Relaxed surfaces of S4LuAl3Te3Mg (P-3m1)

Miller indices refer to the conventional cell with roughly a = 4.0 Å, c = 44.0 Å. A slab's termination, or an adsorbate's site, needn't be the most stable one. Unless it was free, the lattice is the bulk crystal's, which may come from another functional.

A (0001) slab (6 Al, 2 Lu, 2 Mg, 8 S and 6 Te atoms), relaxed in r2SCAN+rVV10:
24
Lattice="3.9738 0 0 -1.9869 3.4414 0 0 0 56.3651" pbc="T T F"
S 0 2.294 6.986
Lu 0 0 8.165
S 1.987 1.147 9.797
Al 1.987 1.147 11.963
Te 0 2.294 13.246
Te 1.987 1.147 16.89
Al 0 2.294 18.176
S 0 2.294 20.344
Mg 0 0 21.628
S 1.987 1.147 22.911
Al 1.987 1.147 25.08
Te 0 2.294 26.365
Te 1.987 1.147 30
Al 0 2.294 31.286
S 0 2.294 33.454
Mg 0 0 34.737
S 1.987 1.147 36.021
Al 1.987 1.147 38.189
Te 0 2.294 39.475
Te 1.987 1.147 43.119
Al 0 2.294 44.403
S 0 2.294 46.568
Lu 0 0 48.2
S 1.987 1.147 49.379

A (0001) slab (12 Al, 4 Lu, 4 Mg, 16 S and 12 Te atoms), relaxed in r2SCAN+rVV10 with the first 24 atoms held:
48
Lattice="3.9738 0 0 -1.9869 3.4414 0 0 0 99.9767" pbc="T T F"
S 0 2.294 29.426
Lu 0 0 30.594
S 1.987 1.147 32.209
Al 1.987 1.147 34.36
Te 0 2.294 35.616
Te 1.987 1.147 38.98
Al 0 2.294 40.24
S 0 2.294 42.395
Mg 0 0 43.643
S 1.987 1.147 44.892
Al 1.987 1.147 47.047
Te 0 2.294 48.307
Te 1.987 1.147 51.67
Al 0 2.294 52.93
S 0 2.294 55.085
Mg 0 0 56.333
S 1.987 1.147 57.582
Al 1.987 1.147 59.737
Te 0 2.294 60.997
Te 1.987 1.147 64.361
Al 0 2.294 65.617
S 0 2.294 67.767
Lu 0 0 69.383
S 1.987 1.147 70.551
Te 1.987 1.147 6.928
Al 0 2.294 8.212
S 0 2.294 10.381
Mg 0 0 11.666
S 1.987 1.147 12.951
Al 1.987 1.147 15.12
Te 0 2.294 16.405
Te 1.987 1.147 20.049
Al 0 2.294 21.332
S 0 2.294 23.497
Lu 0 0 25.127
S 1.987 1.147 26.305
S 0 2.294 73.672
Lu 0 0 74.85
S 1.987 1.147 76.48
Al 1.987 1.147 78.645
Te 0 2.294 79.928
Te 1.987 1.147 83.571
Al 0 2.294 84.857
S 0 2.294 87.026
Mg 0 0 88.31
S 1.987 1.147 89.595
Al 1.987 1.147 91.764
Te 0 2.294 93.049
